Relaxed structures from a DFT study of these cases:
- bis(cyclopentadienyl)dimethylhafnium adsorbed on amorphous WO3 with 4.1 OH per nm² (a model of tungsten's native oxide)
- the reaction O-H* + HfCp2Me2 → O-Hf(C5H5)2Me* + CH4 (HfCp2Me2 = bis(cyclopentadienyl)dimethylhafnium) on amorphous WO3 with 4.1 OH per nm² (a model of tungsten's native oxide)
- the reaction HfCp2Me2 → Hf(C5H5)2Me* + Me* (HfCp2Me2 = bis(cyclopentadienyl)dimethylhafnium) on amorphous WO3 with 4.1 OH per nm² (a model of tungsten's native oxide)
- the reaction O-H* + HfCp2Me2 → O-Hf(C5H5)Me2* + CpH (HfCp2Me2 = bis(cyclopentadienyl)dimethylhafnium) on amorphous WO3 with 4.1 OH per nm² (a model of tungsten's native oxide)

They can include metastable forms and reference structures, such as a clean host or a free molecule. Learned potentials proposed many of the starting structures, and made any amorphous part.

A slab (C11H18HfO75W24), relaxed in r2SCAN+rVV10 with the first 41 atoms held:
129
Lattice="13 0 0 -6.5 11.2583 0 0 0 32.5" pbc="T T F"
O 9.265 6.312 6
O 4.03 7.802 6.834
O 5.082 1.396 6.901
O 6.802 7.093 6.996
W 8.525 6.497 7.505
O 9.619 2.319 7.848
W 5.19 7.299 7.954
O -4.59 11.031 8.09
O 8.461 4.839 8.161
O -3.351 7.589 8.39
W 5.209 1.922 8.495
O -0.436 8.037 8.542
O 4.078 3.421 8.591
O 6.772 2.964 8.651
O 0 2.267 8.779
O 4.562 5.848 8.786
O 1.914 5.646 9.039
W 8.707 3.062 9.056
O 5.324 8.605 9.173
O 6.236 0.538 9.312
O -2.498 9.728 9.434
O 3.776 1.086 9.534
O 7.17 6.813 9.628
W -1.751 8.041 9.59
W 3.144 4.679 9.686
W -3.952 10.958 9.659
O -5.116 9.355 10.006
O -2.032 6.262 10.066
O 8.383 1.628 10.191
O 9.856 3.882 10.182
O 2.038 3.284 10.321
W 0.402 2.379 10.408
O 1.269 0.734 10.642
W 6.707 8.163 10.662
O -0.513 4.042 10.75
W 7.045 0.512 11.014
O 11.819 1.503 11.228
O 2.555 7.682 11.188
O 1.342 10.29 11.179
O 3.686 5.254 11.292
O -0.996 8.367 11.286
O 5.693 9.822 11.354
W -1.939 4.92 11.476
O 5.261 7.287 11.633
O 5.375 0.197 11.742
O -3.499 10.408 11.773
O 9.216 5.721 11.987
O 7.713 7.87 12.207
W 5.102 11.242 12.22
O -1.005 6.112 12.442
W 3.58 7.039 12.364
O 7.261 1.663 12.522
O 3.236 1.7 12.642
O 3.448 10.984 12.719
O 10.635 3.767 12.813
W 3.88 0.156 12.945
O 0.612 2.856 12.936
W -0.723 8.169 13.161
W 8.768 6.78 13.347
O -2.728 7.723 13.315
O 0.997 8.675 13.379
O 2.38 5.99 13.475
O 3.572 8.447 13.578
O 12.566 0.052 13.683
O -1.375 9.706 13.658
O 4.652 5.851 14.116
O 7.247 5.864 14.053
O 5.308 0.929 14.226
W 6.8 1.898 14.328
O 8.61 2.916 14.401
O 6.072 3.48 14.384
O 7.939 0.008 14.46
W 2.403 9.773 14.457
O -3.705 10.913 14.514
W 0.699 3.257 14.615
O 9.712 5.511 14.581
O 2.578 3.5 14.803
W 10.137 3.717 14.827
O -0.651 7.142 14.806
O 10.874 1.816 14.919
O -0.936 4.064 14.884
H -1.425 6.557 14.88
O 8.285 8.16 14.878
W 3.08 5.32 15.119
O 3.973 10.449 15.327
H 0.464 5.842 15.36
O 1.087 5.095 15.527
W 6.094 5.482 15.462
O 0.406 1.771 15.564
W -4.61 9.782 15.613
W 11.778 0.465 15.731
O 1.812 9.001 15.878
O 6.737 10.414 16.047
O 7.059 1.785 16.239
O 4.444 4.688 16.198
O 2.886 6.754 16.231
H 2.308 7.569 16.209
O 6.128 6.953 16.308
H 7.407 0.977 16.627
H 7.238 3.518 16.612
O 9.993 3.804 16.619
O 7.161 4.497 16.634
H 9.022 6.575 16.667
H -1.342 6.783 17.135
O -3.72 9.632 17.052
O 11.462 0.767 17.373
C -3.503 6.573 17.634
C -2.119 6.671 17.877
H -0.1 4.654 18.002
H 9.217 1.41 18.099
H -0.474 2.939 18.262
C -0.643 3.952 18.642
Hf 10.157 4.361 18.597
H 7.26 3.123 18.851
C 8.839 6.422 18.874
C 9.227 2.065 18.954
H 7.772 6.322 19.009
C 8.211 2.976 19.339
C -1.913 6.6 19.274
H -0.18 3.999 19.633
H 11.227 1.648 19.811
H -0.958 6.645 19.773
C 10.301 2.195 19.858
C -3.173 6.457 19.893
C 8.656 3.656 20.493
C 9.955 3.19 20.804
H 8.105 4.413 21.028
H -3.35 6.388 20.955
H 10.575 3.531 21.62

A slab (C7H16HfO75W24), relaxed in r2SCAN+rVV10 with the first 41 atoms held:
123
Lattice="13 0 0 -6.5 11.2583 0 0 0 32.5" pbc="T T F"
O 9.265 6.312 6
O 4.03 7.802 6.834
O 5.083 1.396 6.901
O 6.802 7.093 6.996
W 8.525 6.497 7.505
O 9.619 2.319 7.848
W 5.19 7.299 7.954
O -4.59 11.031 8.09
O 8.461 4.839 8.161
O -3.351 7.589 8.39
W 5.209 1.922 8.495
O -0.436 8.037 8.541
O 4.078 3.421 8.591
O 6.772 2.964 8.651
O 0 2.267 8.779
O 4.562 5.848 8.786
O 1.914 5.646 9.039
W 8.707 3.062 9.056
O 5.324 8.605 9.173
O 6.236 0.538 9.312
O -2.498 9.727 9.434
O 3.776 1.086 9.534
O 7.17 6.813 9.628
W -1.751 8.041 9.59
W 3.143 4.679 9.686
W -3.952 10.958 9.659
O -5.116 9.355 10.006
O -2.032 6.262 10.066
O 8.383 1.628 10.191
O 9.856 3.882 10.182
O 2.038 3.284 10.321
W 0.402 2.379 10.408
O 1.269 0.734 10.642
W 6.707 8.163 10.662
O -0.513 4.042 10.75
W 7.045 0.512 11.014
O 11.819 1.503 11.228
O 2.555 7.682 11.188
O 1.342 10.29 11.179
O 3.686 5.254 11.291
O -0.996 8.367 11.286
O 5.694 9.837 11.318
W -1.927 4.943 11.453
O 5.281 7.305 11.647
O 5.376 0.179 11.748
O -3.503 10.414 11.782
O 9.256 5.711 12.042
O 7.781 7.886 12.178
W 5.134 11.237 12.23
O -0.991 6.111 12.437
W 3.575 7.04 12.374
O 7.224 1.681 12.496
O 3.254 1.699 12.658
O 3.484 10.966 12.726
O 10.677 3.743 12.802
O 0.595 2.906 12.903
W 3.886 0.149 12.958
W -0.721 8.158 13.182
W 8.731 6.796 13.364
O 0.989 8.681 13.377
O 2.351 6.01 13.451
O -2.703 7.653 13.451
O 3.569 8.455 13.58
O -1.398 9.69 13.654
O 6.143 11.214 13.673
O 7.225 5.892 13.996
O 4.633 5.858 14.067
O 8.616 2.885 14.244
O 5.329 0.906 14.257
W 6.802 1.913 14.31
O 6.048 3.471 14.34
O 7.949 0.01 14.432
W 2.413 9.778 14.468
O -3.71 10.909 14.527
W 0.711 3.281 14.589
O 10.948 1.749 14.668
W 10.136 3.677 14.685
O 9.66 5.417 14.67
O 2.592 3.515 14.755
O -0.566 7.162 14.842
O 8.203 8.192 14.83
O -0.949 4.037 14.94
W 3.11 5.328 15.089
H -1.388 6.698 15.062
H 0.485 5.856 15.36
O 3.977 10.462 15.363
O 0.462 1.767 15.494
O 1.106 5.101 15.51
W 6.129 5.466 15.484
W -4.647 9.789 15.612
W 11.793 0.491 15.661
O 1.805 9.013 15.88
O 6.726 10.463 16.118
O 7.227 1.828 16.217
O 4.476 4.688 16.173
O 2.917 6.764 16.198
H 2.309 7.55 16.229
O 6.099 6.963 16.294
H 7.574 0.981 16.536
O 7.292 4.525 16.455
O 9.912 3.344 16.567
H 10.45 2.659 17.017
O -3.733 9.558 17.021
O 11.424 1.08 17.223
H 8.844 0.43 17.73
H 5.187 2.165 17.769
Hf 7.782 3.214 18.028
H 9.577 5.788 18.117
C 8.666 1.176 18.519
C 5.656 2.769 18.552
H 5.062 3.682 18.659
C 9.06 5.2 18.861
H 7.044 6.139 18.899
H 9.573 1.162 19.126
H 7.867 0.759 19.154
C 7.721 5.384 19.273
H 10.567 3.662 19.43
H 5.563 2.22 19.495
C 9.577 4.078 19.544
C 7.414 4.381 20.22
C 8.56 3.572 20.386
H 6.468 4.248 20.717
H 8.639 2.705 21.023

A slab (C7H16HfO75W24), relaxed in r2SCAN+rVV10 with the first 41 atoms held:
123
Lattice="13 0 0 -6.5 11.2583 0 0 0 32.5" pbc="T T F"
O 9.265 6.312 6
O 4.03 7.802 6.834
O 5.082 1.396 6.901
O 6.802 7.093 6.996
W 8.525 6.497 7.505
O 9.619 2.319 7.848
W 5.19 7.299 7.954
O -4.59 11.031 8.09
O 8.461 4.839 8.161
O -3.351 7.589 8.39
W 5.209 1.922 8.495
O -0.436 8.037 8.541
O 4.078 3.421 8.591
O 6.772 2.964 8.651
O 0 2.267 8.779
O 4.562 5.848 8.786
O 1.914 5.646 9.039
W 8.707 3.062 9.056
O 5.324 8.605 9.173
O 6.236 0.538 9.312
O -2.498 9.728 9.434
O 3.776 1.086 9.534
O 7.17 6.813 9.628
W -1.751 8.041 9.59
W 3.144 4.679 9.686
W -3.952 10.958 9.659
O -5.116 9.355 10.006
O -2.032 6.262 10.066
O 8.383 1.628 10.191
O 9.856 3.882 10.182
O 2.038 3.284 10.321
W 0.402 2.379 10.408
O 1.269 0.734 10.642
W 6.707 8.163 10.662
O -0.513 4.042 10.75
W 7.045 0.512 11.014
O 11.819 1.503 11.228
O 2.555 7.682 11.188
O 1.342 10.29 11.179
O 3.686 5.254 11.291
O -0.996 8.367 11.286
O 5.694 9.837 11.318
W -1.926 4.943 11.453
O 5.282 7.305 11.647
O 5.376 0.179 11.748
O -3.504 10.414 11.782
O 9.256 5.71 12.042
O 7.782 7.886 12.178
W 5.135 11.237 12.23
O -0.99 6.11 12.436
W 3.575 7.04 12.375
O 7.224 1.68 12.497
O 3.254 1.699 12.659
O 3.484 10.966 12.726
O 10.679 3.742 12.802
O 0.595 2.906 12.903
W 3.887 0.149 12.958
W -0.721 8.158 13.182
W 8.731 6.795 13.363
O 0.989 8.681 13.377
O 2.351 6.011 13.452
O -2.702 7.652 13.452
O 3.568 8.455 13.581
O -1.399 9.689 13.654
O 6.144 11.213 13.673
O 7.224 5.892 13.995
O 4.633 5.857 14.066
O 8.617 2.884 14.242
O 5.329 0.905 14.258
W 6.802 1.912 14.311
O 6.049 3.471 14.341
O 7.95 0.01 14.432
W 2.412 9.777 14.468
O -3.709 10.909 14.528
W 0.711 3.28 14.59
O 10.949 1.748 14.666
W 10.136 3.676 14.683
O 9.66 5.416 14.67
O 2.593 3.514 14.756
O -0.565 7.162 14.842
O 8.204 8.192 14.831
O -0.949 4.035 14.942
W 3.11 5.327 15.088
H -1.387 6.697 15.062
H 0.486 5.856 15.36
O 3.977 10.461 15.364
O 0.463 1.766 15.494
O 1.107 5.101 15.51
W 6.13 5.467 15.484
W -4.646 9.789 15.612
W 11.793 0.49 15.66
O 1.804 9.014 15.88
O 6.727 10.462 16.117
O 7.229 1.83 16.218
O 4.477 4.689 16.173
O 2.918 6.764 16.197
H 2.309 7.547 16.23
O 6.098 6.964 16.292
H 7.578 0.985 16.54
O 7.296 4.529 16.454
O 9.91 3.341 16.566
H 10.451 2.656 17.014
O -3.733 9.557 17.022
O 11.424 1.08 17.222
H 8.828 0.422 17.741
H 5.188 2.195 17.765
Hf 7.792 3.22 18.027
H 9.583 5.797 18.106
C 8.67 1.179 18.524
C 5.665 2.786 18.554
H 5.077 3.701 18.677
C 9.072 5.208 18.853
H 7.055 6.143 18.905
H 9.588 1.167 19.113
H 7.881 0.773 19.179
C 7.735 5.389 19.274
H 10.586 3.672 19.411
H 5.574 2.224 19.49
C 9.596 4.086 19.532
C 7.437 4.384 20.222
C 8.586 3.578 20.38
H 6.494 4.25 20.725
H 8.672 2.711 21.017

A slab (C12H22HfO75W24), relaxed in r2SCAN+rVV10 with the first 41 atoms held:
134
Lattice="13 0 0 -6.5 11.2583 0 0 0 32.5" pbc="T T F"
O 9.265 6.312 6
O 4.03 7.802 6.834
O 5.083 1.396 6.901
O 6.802 7.093 6.996
W 8.525 6.497 7.505
O 9.619 2.319 7.848
W 5.19 7.299 7.954
O -4.59 11.031 8.09
O 8.461 4.839 8.161
O -3.351 7.589 8.39
W 5.209 1.922 8.495
O -0.436 8.037 8.541
O 4.078 3.421 8.591
O 6.772 2.964 8.651
O 0 2.267 8.779
O 4.562 5.848 8.786
O 1.914 5.646 9.039
W 8.707 3.062 9.056
O 5.324 8.605 9.173
O 6.236 0.538 9.312
O -2.498 9.727 9.434
O 3.776 1.086 9.534
O 7.17 6.813 9.628
W -1.751 8.041 9.59
W 3.143 4.679 9.686
W -3.952 10.958 9.659
O -5.116 9.355 10.006
O -2.032 6.262 10.066
O 8.383 1.628 10.191
O 9.856 3.882 10.182
O 2.038 3.284 10.321
W 0.402 2.379 10.408
O 1.269 0.734 10.642
W 6.707 8.163 10.662
O -0.513 4.042 10.75
W 7.045 0.512 11.014
O 11.819 1.503 11.228
O 2.555 7.682 11.188
O 1.342 10.29 11.179
O 3.686 5.254 11.291
O -0.996 8.367 11.286
O 5.689 9.834 11.322
W -1.932 4.934 11.453
O 5.275 7.294 11.639
O 5.375 0.179 11.746
O -3.502 10.409 11.784
O 9.239 5.731 12.027
O 7.75 7.88 12.19
W 5.127 11.237 12.229
O -1.009 6.112 12.441
W 3.579 7.037 12.366
O 7.252 1.653 12.511
O 3.264 1.705 12.623
O 3.474 10.964 12.726
O 10.634 3.741 12.777
W 3.888 0.159 12.948
O 0.637 2.823 12.864
W -0.716 8.164 13.176
O 0.999 8.678 13.347
W 8.743 6.804 13.361
O -2.717 7.692 13.425
O 2.378 6.001 13.476
O 3.587 8.448 13.568
O -1.381 9.699 13.669
O 6.125 11.214 13.677
O 4.663 5.845 14.107
O 7.263 5.869 14.055
O 5.315 0.932 14.25
W 6.802 1.918 14.331
O 8.626 2.915 14.324
O 6.078 3.502 14.331
W 2.409 9.777 14.436
O 1.425 11.244 14.431
W 0.72 3.253 14.545
O -3.731 10.94 14.518
O 9.701 5.469 14.648
O 10.947 1.777 14.666
O 2.603 3.496 14.708
W 10.157 3.717 14.707
O -0.897 4.09 14.779
O -0.574 7.168 14.826
O 8.168 8.23 14.805
H -1.359 6.625 15.002
W 3.103 5.299 15.106
O 3.96 10.468 15.345
O 0.429 1.781 15.506
W 6.104 5.467 15.477
H 0.503 5.776 15.496
O 1.13 5.026 15.578
W -4.685 9.822 15.587
W 11.752 0.511 15.673
O 1.817 8.965 15.837
O 6.696 10.492 16.127
O 7.139 1.85 16.196
O 4.456 4.658 16.188
O 2.902 6.74 16.21
H 2.334 7.562 16.156
O 6.103 6.953 16.293
O 10.152 3.509 16.548
H -0.698 10.075 16.521
O 7.181 4.499 16.621
H 7.146 1.037 16.741
H 7.267 3.516 16.661
H -1.675 7.923 17.038
O -3.759 9.58 16.991
H 10.505 2.775 17.086
O 11.323 1.065 17.233
C -0.519 10.655 17.414
H 4.04 0.43 17.75
H 1.595 10.136 17.935
H 0.833 7.602 17.962
C -1.397 7.665 18.048
C 5.06 0.258 18.054
C 0.699 10.695 18.157
C -0.075 7.501 18.537
H -3.364 7.54 19.075
C -2.289 7.458 19.123
C 7.014 0.327 19.243
C 5.698 0.827 19.178
Hf -0.986 9.56 19.606
H -3.773 10.151 19.606
H 5.244 1.508 19.881
C -0.157 7.197 19.914
H 7.747 0.559 19.999
C -1.523 7.178 20.275
C -3.003 10.122 20.383
H 0.676 7.039 20.581
H -2.969 11.115 20.843
H -3.344 9.414 21.146
H -1.912 7.015 21.268
H 1.168 9.569 21.51
C 0.087 9.739 21.561
H -0.058 10.742 21.978
H -0.313 9.02 22.284
